Relaxed crystal structures

Pr4As3Se (Cmmm), relaxed in r2SCAN:
{"group": "Cmmm", "cell": {"a": 8.601, "b": 12.155, "c": 4.293}, "sites": [["Pr", "4g", 0.2564, 0, 0], ["Pr", "4j", 0, 0.2528, 0.5], ["As", "2c", 0.5, 0, 0.5], ["As", "4e", 0.25, 0.25, 0], ["Se", "2d", 0, 0, 0.5]]}

Sc4Sb3Te (Cmmm), relaxed in r2SCAN:
{"group": "Cmmm", "cell": {"a": 8.32, "b": 11.764, "c": 4.158}, "sites": [["Sc", "4g", 0.2572, 0, 0], ["Sc", "4j", 0, 0.2532, 0.5], ["Sb", "2c", 0.5, 0, 0.5], ["Sb", "4e", 0.25, 0.25, 0], ["Te", "2d", 0, 0, 0.5]]}

Sc4Sb3Se (Cmmm), relaxed in r2SCAN:
{"group": "Cmmm", "cell": {"a": 8.191, "b": 11.557, "c": 4.09}, "sites": [["Sc", "4g", 0.2444, 0, 0], ["Sc", "4j", 0, 0.2464, 0.5], ["Sb", "2c", 0.5, 0, 0.5], ["Sb", "4e", 0.25, 0.25, 0], ["Se", "2d", 0, 0, 0.5]]}

Sc4Se3S (Pm-3m), relaxed in r2SCAN:
{"group": "Pm-3m", "cell": {"a": 5.402}, "sites": [["Sc", "1b", 0.5, 0.5, 0.5], ["Sc", "3d", 0.5, 0, 0], ["Se", "3c", 0, 0.5, 0.5], ["S", "1a", 0, 0, 0]]}
